Relaxed structures from a DFT study of an adlayer of atomic H on W(110)

They can include metastable forms and reference structures, such as a clean host or a free molecule. Learned potentials proposed many of the starting structures, and made any amorphous part.

A slab (H25W64), relaxed in rev-vdW-DF2 with the first 32 atoms held:
89
Lattice="10.9878 0 0 -3.6626 10.3594 0 0 0 22.5" pbc="T T F"
W 0 0 6
W 2.747 0 6
W 5.494 0 6
W 8.241 0 6
W -0.916 2.59 6
W 1.831 2.59 6
W 4.578 2.59 6
W 7.325 2.59 6
W -1.831 5.18 6
W 0.916 5.18 6
W 3.663 5.18 6
W 6.41 5.18 6
W -2.747 7.769 6
W 0 7.769 6
W 2.747 7.769 6
W 5.494 7.769 6
W 0.916 1.295 8.243
W 3.663 1.295 8.243
W 6.41 1.295 8.243
W 9.156 1.295 8.243
W 0 3.885 8.243
W 2.747 3.885 8.243
W 5.494 3.885 8.243
W 8.241 3.885 8.243
W -0.916 6.475 8.243
W 1.831 6.475 8.243
W 4.578 6.475 8.243
W 7.325 6.475 8.243
W -1.831 9.064 8.243
W 0.916 9.064 8.243
W 3.663 9.064 8.243
W 6.41 9.064 8.243
W 2.725 0.015 10.48
W 5.5 0.002 10.489
W 8.219 0.014 10.484
W -0.894 2.57 10.491
W 1.817 2.602 10.504
W 4.598 2.573 10.485
W 7.324 2.587 10.498
W -1.817 5.167 10.504
W 0.895 5.199 10.491
W 3.665 5.182 10.498
W 6.39 5.196 10.485
W -2.725 7.754 10.48
W -0.001 7.773 10.485
W 2.769 7.755 10.484
W 5.488 7.767 10.489
W -3.661 10.356 10.485
W 2.755 3.878 12.573
W 8.234 3.89 12.573
W 0.919 9.076 12.561
W 6.408 9.052 12.561
W 3.671 1.298 12.72
W 9.157 1.291 12.735
W 5.495 3.884 12.741
W 1.832 6.478 12.736
W 7.318 6.471 12.72
W -1.831 9.064 12.739
W 3.663 9.064 12.731
W 0.897 1.223 12.805
W 6.423 1.308 12.838
W -0.896 6.545 12.805
W 4.565 6.46 12.838
W 0 3.885 12.882
H 3.976 3.011 13.734
H 7.013 4.758 13.734
H 2.152 8.2 13.717
H 7.638 8.191 13.721
H -0.312 9.937 13.721
H 5.174 9.93 13.715
H 9.481 3.028 13.755
H 1.508 4.742 13.754
H 4.946 1.019 14.046
H 2.335 1.595 14.006
H 0.669 2.633 14.045
H -0.67 5.136 14.046
H 8.655 6.176 14.007
H 6.042 6.75 14.046
H 10.456 1.001 14.058
H 7.883 1.564 14.073
H 6.155 2.758 14.074
H 4.833 5.011 14.074
H 3.105 6.205 14.073
H 0.532 6.765 14.059
H -1.175 7.936 14.081
H 4.345 7.946 14.056
H -2.485 10.193 14.081
H 2.98 10.181 14.056
H 0.001 3.885 14.625

A slab (H25W64), relaxed in rev-vdW-DF2 with the first 32 atoms held:
89
Lattice="10.9878 0 0 -3.6626 10.3594 0 0 0 22.5" pbc="T T F"
W 0 0 6
W 2.747 0 6
W 5.494 0 6
W 8.241 0 6
W -0.916 2.59 6
W 1.831 2.59 6
W 4.578 2.59 6
W 7.325 2.59 6
W -1.831 5.18 6
W 0.916 5.18 6
W 3.663 5.18 6
W 6.41 5.18 6
W -2.747 7.769 6
W 0 7.769 6
W 2.747 7.769 6
W 5.494 7.769 6
W 0.916 1.295 8.243
W 3.663 1.295 8.243
W 6.41 1.295 8.243
W 9.156 1.295 8.243
W 0 3.885 8.243
W 2.747 3.885 8.243
W 5.494 3.885 8.243
W 8.241 3.885 8.243
W -0.916 6.475 8.243
W 1.831 6.475 8.243
W 4.578 6.475 8.243
W 7.325 6.475 8.243
W -1.831 9.064 8.243
W 0.916 9.064 8.243
W 3.663 9.064 8.243
W 6.41 9.064 8.243
W 2.747 0.004 10.487
W 5.49 0.003 10.496
W 8.246 0.007 10.497
W 10.967 0.019 10.48
W -0.916 2.59 10.492
W 1.853 2.574 10.485
W 4.574 2.588 10.487
W 7.35 2.577 10.48
W 0.916 5.179 10.492
W 3.637 5.193 10.48
W 6.413 5.181 10.487
W 9.134 5.195 10.485
W 0.021 7.75 10.48
W 2.742 7.762 10.497
W 5.498 7.766 10.496
W 8.241 7.765 10.487
W 0 3.885 12.568
W 5.494 3.885 12.567
W -1.831 9.064 12.567
W 0.924 1.299 12.737
W 6.411 1.322 12.709
W 2.746 3.876 12.737
W 8.242 3.893 12.737
W 4.577 6.447 12.708
W -0.923 6.47 12.737
W 0.89 9.054 12.708
W 3.663 9.064 12.71
W 6.435 9.073 12.709
W 3.669 1.29 12.838
W 9.175 1.32 12.825
W 1.813 6.449 12.825
W 7.319 6.479 12.838
H 4.962 8.145 13.644
H 2.363 9.983 13.643
H 1.228 3.016 13.734
H 6.736 3.029 13.719
H 4.252 4.741 13.718
H -1.228 4.753 13.734
H -0.61 8.179 13.718
H -3.054 9.949 13.718
H 7.689 1.029 14.028
H 3.299 6.742 14.027
H 1.594 7.948 14.027
H 5.729 10.18 14.027
H 2.204 1.028 14.063
H -0.363 1.546 14.068
H 5.151 1.565 14.059
H 3.428 2.758 14.063
H 8.906 2.764 14.068
H 2.082 5.005 14.068
H 7.561 5.012 14.064
H 0.363 6.221 14.068
H 5.837 6.2 14.058
H -2.205 6.741 14.063
H 7.083 7.967 14.059
H 0.239 10.159 14.059
H 3.663 9.065 14.455

A slab (H25W64), relaxed in rev-vdW-DF2 with the first 32 atoms held:
89
Lattice="10.9878 0 0 -3.6626 10.3594 0 0 0 22.5" pbc="T T F"
W 0 0 6
W 2.747 0 6
W 5.494 0 6
W 8.241 0 6
W -0.916 2.59 6
W 1.831 2.59 6
W 4.578 2.59 6
W 7.325 2.59 6
W -1.831 5.18 6
W 0.916 5.18 6
W 3.663 5.18 6
W 6.41 5.18 6
W -2.747 7.769 6
W 0 7.769 6
W 2.747 7.769 6
W 5.494 7.769 6
W 0.916 1.295 8.243
W 3.663 1.295 8.243
W 6.41 1.295 8.243
W 9.156 1.295 8.243
W 0 3.885 8.243
W 2.747 3.885 8.243
W 5.494 3.885 8.243
W 8.241 3.885 8.243
W -0.916 6.475 8.243
W 1.831 6.475 8.243
W 4.578 6.475 8.243
W 7.325 6.475 8.243
W -1.831 9.064 8.243
W 0.916 9.064 8.243
W 3.663 9.064 8.243
W 6.41 9.064 8.243
W 2.756 -0.001 10.488
W 5.493 0 10.507
W 8.246 0.005 10.493
W 10.975 0.026 10.475
W -0.915 2.598 10.48
W 1.854 2.574 10.482
W 4.582 2.582 10.488
W 7.347 2.577 10.484
W 0.909 5.176 10.48
W 3.633 5.183 10.474
W 6.4 5.185 10.5
W 9.127 5.2 10.487
W 0.019 7.753 10.484
W 2.743 7.763 10.493
W 5.508 7.76 10.495
W 8.232 7.777 10.5
W -0.012 3.893 12.564
W 5.489 3.861 12.574
W -1.812 9.076 12.573
W 0.942 1.303 12.71
W 6.42 1.293 12.738
W 2.748 3.858 12.71
W 8.226 3.905 12.741
W -0.939 6.482 12.74
W 4.552 6.475 12.734
W 3.692 9.043 12.667
W 0.921 9.055 12.737
W 6.4 9.089 12.735
W 3.678 1.283 12.839
W 9.179 1.348 12.786
W 1.789 6.436 12.787
W 7.3 6.493 12.843
H 1.255 2.999 13.688
H 6.712 3.008 13.748
H 4.305 4.744 13.744
H -1.244 4.764 13.731
H -0.597 8.208 13.746
H -3.037 9.899 13.745
H 2.466 9.909 13.796
H 9.682 0.069 14.04
H 7.755 0.991 14.018
H -0.344 1.716 13.993
H 1.935 4.935 13.995
H 3.162 6.39 14.041
H 4.095 7.773 14.01
H 1.65 7.897 14.018
H 5.024 9.089 14.01
H 2.21 1.02 14.055
H 5.135 1.53 14.073
H 3.439 2.757 14.054
H 8.89 2.763 14.058
H 7.515 5.026 14.061
H 0.359 6.234 14.057
H 5.829 6.3 14.075
H -2.233 6.779 14.061
H 6.99 7.943 14.075
H 0.269 10.188 14.072

A slab (H25W64), relaxed in rev-vdW-DF2 with the first 32 atoms held:
89
Lattice="10.9878 0 0 -3.6626 10.3594 0 0 0 22.5" pbc="T T F"
W 0 0 6
W 2.747 0 6
W 5.494 0 6
W 8.241 0 6
W -0.916 2.59 6
W 1.831 2.59 6
W 4.578 2.59 6
W 7.325 2.59 6
W -1.831 5.18 6
W 0.916 5.18 6
W 3.663 5.18 6
W 6.41 5.18 6
W -2.747 7.769 6
W 0 7.769 6
W 2.747 7.769 6
W 5.494 7.769 6
W 0.916 1.295 8.243
W 3.663 1.295 8.243
W 6.41 1.295 8.243
W 9.156 1.295 8.243
W 0 3.885 8.243
W 2.747 3.885 8.243
W 5.494 3.885 8.243
W 8.241 3.885 8.243
W -0.916 6.475 8.243
W 1.831 6.475 8.243
W 4.578 6.475 8.243
W 7.325 6.475 8.243
W -1.831 9.064 8.243
W 0.916 9.064 8.243
W 3.663 9.064 8.243
W 6.41 9.064 8.243
W 8.24 0.006 10.512
W -0.914 2.598 10.494
W 1.812 2.61 10.48
W 4.579 2.596 10.492
W 7.309 2.601 10.493
W -1.805 5.16 10.49
W 0.917 5.177 10.493
W 3.682 5.16 10.489
W 6.412 5.171 10.496
W -2.701 7.773 10.47
W -0.014 7.787 10.49
W 2.733 7.774 10.493
W 5.424 7.776 10.469
W -3.645 10.35 10.49
W 1.851 10.345 10.487
W -0.911 10.357 10.491
H 6.842 7.898 11.62
W 3.67 1.294 12.57
W 9.158 1.297 12.615
W 7.338 6.429 12.612
W 1.826 6.472 12.576
W 0.942 1.302 12.686
W 6.408 1.292 12.733
W 2.751 3.893 12.74
W -0.912 6.477 12.728
W 4.571 6.46 12.745
W 0.904 9.065 12.749
W 0.004 3.893 12.834
W 5.49 3.879 12.842
W 8.233 3.884 12.752
W 3.648 9.054 12.832
W -1.822 9.097 12.855
W 6.395 9.188 12.866
H 4.89 0.422 13.729
H 2.405 2.169 13.694
H 3.056 5.596 13.738
H 0.592 7.336 13.736
H 7.93 2.158 13.76
H 8.511 5.567 13.779
H 6.123 7.322 13.765
H 7.101 0.161 14.05
H 9.99 0.294 14.013
H 0.148 2.359 14.005
H -1.645 7.575 14.042
H 1.578 0.203 14.053
H 5.73 2.403 14.064
H 4.017 3.596 14.069
H 9.523 3.625 14.065
H 1.453 4.117 14.073
H 6.946 4.107 14.083
H 5.247 5.346 14.075
H -0.254 5.352 14.062
H 3.842 7.555 14.051
H 2.195 8.801 14.069
H 7.698 8.876 14.141
H 5.018 9.179 14.131
H -0.386 9.307 14.095

A slab (H27W64), relaxed in rev-vdW-DF2 with the first 32 atoms held:
91
Lattice="10.9878 0 0 -3.6626 10.3594 0 0 0 22.5" pbc="T T F"
W 0 0 6
W 2.747 0 6
W 5.494 0 6
W 8.241 0 6
W -0.916 2.59 6
W 1.831 2.59 6
W 4.578 2.59 6
W 7.325 2.59 6
W -1.831 5.18 6
W 0.916 5.18 6
W 3.663 5.18 6
W 6.41 5.18 6
W -2.747 7.769 6
W 0 7.769 6
W 2.747 7.769 6
W 5.494 7.769 6
W 0.916 1.295 8.243
W 3.663 1.295 8.243
W 6.41 1.295 8.243
W 9.156 1.295 8.243
W 0 3.885 8.243
W 2.747 3.885 8.243
W 5.494 3.885 8.243
W 8.241 3.885 8.243
W -0.916 6.475 8.243
W 1.831 6.475 8.243
W 4.578 6.475 8.243
W 7.325 6.475 8.243
W -1.831 9.064 8.243
W 0.916 9.064 8.243
W 3.663 9.064 8.243
W 6.41 9.064 8.243
W 2.728 0.015 10.48
W 8.22 0.017 10.482
W -0.897 2.571 10.49
W 1.815 2.601 10.501
W 4.597 2.571 10.485
W 7.313 2.608 10.495
W -1.815 5.168 10.501
W 0.898 5.198 10.489
W 3.675 5.162 10.495
W 6.391 5.198 10.486
W -2.728 7.754 10.48
W -0.005 7.772 10.484
W 2.768 7.752 10.482
W 5.478 7.786 10.485
W 1.848 10.342 10.484
W -3.657 10.356 10.485
W 2.746 3.875 12.572
W 8.243 3.894 12.572
W 0.909 9.074 12.56
W 6.416 9.054 12.56
W 3.662 1.29 12.706
W 9.163 1.295 12.718
W 1.825 6.474 12.718
W 7.327 6.479 12.706
W -1.831 9.064 12.739
W 0.897 1.227 12.801
W 6.419 1.306 12.764
W -0.896 6.542 12.8
W 4.569 6.463 12.764
W 0 3.884 12.877
W 5.494 3.885 12.885
W 3.663 9.064 12.875
H 2.151 8.213 13.748
H 7.636 8.201 13.733
H -0.312 9.929 13.732
H 5.173 9.917 13.747
H 3.98 3.019 13.76
H 9.475 3.022 13.755
H 1.511 4.748 13.753
H 7.007 4.75 13.759
H 5.017 0.955 13.985
H 10.45 0.989 14.05
H 2.34 1.61 13.996
H 7.812 1.62 14.009
H 0.66 2.628 14.047
H -0.66 5.141 14.045
H 3.175 6.149 14.009
H 8.649 6.158 13.996
H 5.971 6.812 13.986
H 6.125 2.603 14.073
H 4.862 5.165 14.073
H 0.537 6.779 14.05
H 4.311 7.795 14.055
H -1.191 7.921 14.079
H -2.471 10.208 14.08
H 3.016 10.333 14.054
H 0.003 3.883 14.621
H 5.495 3.885 14.632
H 3.665 9.064 14.621

A slab (H27W64), relaxed in rev-vdW-DF2 with the first 32 atoms held:
91
Lattice="10.9878 0 0 -3.6626 10.3594 0 0 0 22.5" pbc="T T F"
W 0 0 6
W 2.747 0 6
W 5.494 0 6
W 8.241 0 6
W -0.916 2.59 6
W 1.831 2.59 6
W 4.578 2.59 6
W 7.325 2.59 6
W -1.831 5.18 6
W 0.916 5.18 6
W 3.663 5.18 6
W 6.41 5.18 6
W -2.747 7.769 6
W 0 7.769 6
W 2.747 7.769 6
W 5.494 7.769 6
W 0.916 1.295 8.243
W 3.663 1.295 8.243
W 6.41 1.295 8.243
W 9.156 1.295 8.243
W 0 3.885 8.243
W 2.747 3.885 8.243
W 5.494 3.885 8.243
W 8.241 3.885 8.243
W -0.916 6.475 8.243
W 1.831 6.475 8.243
W 4.578 6.475 8.243
W 7.325 6.475 8.243
W -1.831 9.064 8.243
W 0.916 9.064 8.243
W 3.663 9.064 8.243
W 6.41 9.064 8.243
W 0.007 0.002 10.481
W 2.728 0.018 10.473
W 8.24 0 10.488
W -0.893 2.573 10.486
W 1.821 2.603 10.504
W 4.596 2.571 10.49
W 7.31 2.602 10.499
W -1.817 5.168 10.499
W 0.897 5.199 10.49
W 3.673 5.166 10.504
W 6.387 5.196 10.486
W -2.746 7.769 10.488
W -0.004 7.772 10.473
W 2.766 7.752 10.472
W 5.486 7.768 10.481
W 1.836 10.357 10.473
W 2.747 3.884 12.577
W 8.241 3.884 12.574
W 0.916 9.064 12.56
W 3.677 1.294 12.72
W 9.167 1.319 12.696
W 7.317 6.45 12.695
W 1.818 6.476 12.72
W 3.636 9.049 12.701
W -1.804 9.081 12.702
W 6.41 9.063 12.699
W 6.413 1.239 12.794
W 0.93 1.263 12.791
W -0.919 6.532 12.794
W 4.563 6.504 12.79
W 0.002 3.89 12.885
W 5.493 3.879 12.886
H 7.706 8.155 13.64
H 5.116 9.976 13.639
H 2.126 8.186 13.727
H -0.293 9.944 13.727
H 3.982 3.014 13.762
H 9.475 3.02 13.758
H 7.003 4.746 13.757
H 1.51 4.752 13.762
H 4.979 0.992 14.034
H 10.46 0.993 14.009
H 2.348 1.59 14.024
H 7.858 1.59 14.01
H 3.148 6.181 14.025
H 8.625 6.178 14.01
H 0.516 6.778 14.033
H 6.022 6.781 14.005
H 4.311 7.926 14.037
H -2.475 10.203 14.039
H 0.643 2.626 14.066
H 6.167 2.618 14.052
H 4.854 5.145 14.066
H -0.668 5.15 14.051
H -1.17 7.954 14.054
H 3.001 10.175 14.054
H 6.408 9.061 14.443
H 0.001 3.895 14.629
H 5.486 3.872 14.63

A slab (H27W64), relaxed in rev-vdW-DF2 with the first 32 atoms held:
91
Lattice="10.9878 0 0 -3.6626 10.3594 0 0 0 22.5" pbc="T T F"
W 0 0 6
W 2.747 0 6
W 5.494 0 6
W 8.241 0 6
W -0.916 2.59 6
W 1.831 2.59 6
W 4.578 2.59 6
W 7.325 2.59 6
W -1.831 5.18 6
W 0.916 5.18 6
W 3.663 5.18 6
W 6.41 5.18 6
W -2.747 7.769 6
W 0 7.769 6
W 2.747 7.769 6
W 5.494 7.769 6
W 0.916 1.295 8.243
W 3.663 1.295 8.243
W 6.41 1.295 8.243
W 9.156 1.295 8.243
W 0 3.885 8.243
W 2.747 3.885 8.243
W 5.494 3.885 8.243
W 8.241 3.885 8.243
W -0.916 6.475 8.243
W 1.831 6.475 8.243
W 4.578 6.475 8.243
W 7.325 6.475 8.243
W -1.831 9.064 8.243
W 0.916 9.064 8.243
W 3.663 9.064 8.243
W 6.41 9.064 8.243
W 1.809 2.592 10.488
W 4.553 2.598 10.479
W 7.306 2.594 10.486
W 10.05 2.604 10.483
W -1.81 5.173 10.485
W 0.94 5.163 10.479
W 3.681 5.168 10.493
W 6.415 5.18 10.496
W 0.001 7.777 10.486
W 2.745 7.77 10.494
W 5.499 7.781 10.493
W 8.221 7.785 10.483
W -0.896 10.345 10.484
W 4.602 10.349 10.477
W 1.828 10.356 10.485
W 7.325 10.357 10.491
W 0.917 1.283 12.568
W 6.414 1.284 12.57
W -0.919 6.483 12.563
W 3.659 1.275 12.718
W 9.156 1.291 12.723
W 1.809 6.473 12.69
W 4.582 6.487 12.708
W 7.345 6.486 12.705
W -1.826 9.066 12.737
W 3.666 9.095 12.702
W 2.738 3.86 12.753
W 5.493 3.852 12.838
W 8.243 3.892 12.759
W 0.92 9.056 12.831
W 6.428 9.091 12.82
W 0.002 3.884 12.881
H 3.288 7.414 13.642
H 2.146 0.426 13.738
H 7.648 0.459 13.743
H 5.854 5.548 13.696
H 0.298 5.586 13.748
H -2.138 7.348 13.73
H -0.307 2.17 13.756
H 5.187 2.158 13.754
H 4.367 0.178 14.048
H 2.919 2.459 14.01
H 8.417 2.475 14.003
H 6.899 3.658 14.032
H 4.102 4.038 14.043
H 2.624 5.319 13.954
H 8.073 5.303 14.006
H 1.147 7.567 14.047
H 6.624 7.587 14.02
H 4.945 8.82 14.026
H 2.396 9.327 14.049
H 9.836 0.182 14.062
H 1.416 3.72 14.069
H -1.414 4.07 14.06
H -0.535 8.813 14.062
H -3.116 9.301 14.07
H 4.554 6.5 14.452
H -0.008 3.882 14.627
H 5.464 3.885 14.584

A slab (H27W64), relaxed in rev-vdW-DF2 with the first 32 atoms held:
91
Lattice="10.9878 0 0 -3.6626 10.3594 0 0 0 22.5" pbc="T T F"
W 0 0 6
W 2.747 0 6
W 5.494 0 6
W 8.241 0 6
W -0.916 2.59 6
W 1.831 2.59 6
W 4.578 2.59 6
W 7.325 2.59 6
W -1.831 5.18 6
W 0.916 5.18 6
W 3.663 5.18 6
W 6.41 5.18 6
W -2.747 7.769 6
W 0 7.769 6
W 2.747 7.769 6
W 5.494 7.769 6
W 0.916 1.295 8.243
W 3.663 1.295 8.243
W 6.41 1.295 8.243
W 9.156 1.295 8.243
W 0 3.885 8.243
W 2.747 3.885 8.243
W 5.494 3.885 8.243
W 8.241 3.885 8.243
W -0.916 6.475 8.243
W 1.831 6.475 8.243
W 4.578 6.475 8.243
W 7.325 6.475 8.243
W -1.831 9.064 8.243
W 0.916 9.064 8.243
W 3.663 9.064 8.243
W 6.41 9.064 8.243
W 2.726 0.01 10.486
W 8.218 0.008 10.472
W 10.97 0.003 10.49
W -0.896 2.574 10.485
W 1.844 2.577 10.495
W 4.585 2.597 10.485
W 7.338 2.589 10.478
W -1.826 5.186 10.49
W 0.916 5.175 10.502
W 3.669 5.19 10.486
W 6.395 5.204 10.476
W -2.726 7.762 10.492
W -0.007 7.767 10.491
W 2.767 7.752 10.472
W 5.495 7.769 10.488
W 1.821 10.357 10.483
W 8.226 3.898 12.568
W 0.925 9.046 12.572
W 6.416 9.054 12.593
W 0.916 1.295 12.725
W -0.051 3.858 12.722
W 2.751 3.876 12.733
W 5.525 3.912 12.694
W 1.827 6.485 12.703
W 7.341 6.489 12.733
W 3.655 9.044 12.716
W -1.82 9.071 12.746
W 3.728 1.259 12.822
W 6.405 1.296 12.767
W 9.091 1.294 12.85
W -0.917 6.462 12.837
W 4.599 6.499 12.81
H 10.517 0.417 13.636
H 2.317 2.179 13.661
H 4.122 3.042 13.681
H 1.431 4.77 13.652
H 7.049 4.807 13.736
H 2.128 8.167 13.734
H 5.087 9.86 13.736
H 9.393 2.959 13.751
H 7.657 8.293 13.791
H -0.252 9.961 13.761
H 0.433 2.546 14.04
H 6.279 2.778 13.985
H 4.86 5.031 14.028
H 3.119 6.173 14.009
H -1.093 7.962 14.05
H 2.884 10.175 13.99
H 1.383 0.061 14.056
H 5.084 1.105 14.072
H 7.732 1.463 14.08
H -0.72 4.962 14.06
H 8.625 6.268 14.073
H 0.563 6.702 14.058
H 6.044 6.759 14.055
H 4.288 7.917 14.068
H 2.69 3.885 14.473
H 3.568 1.277 14.554
H 9.252 1.273 14.584
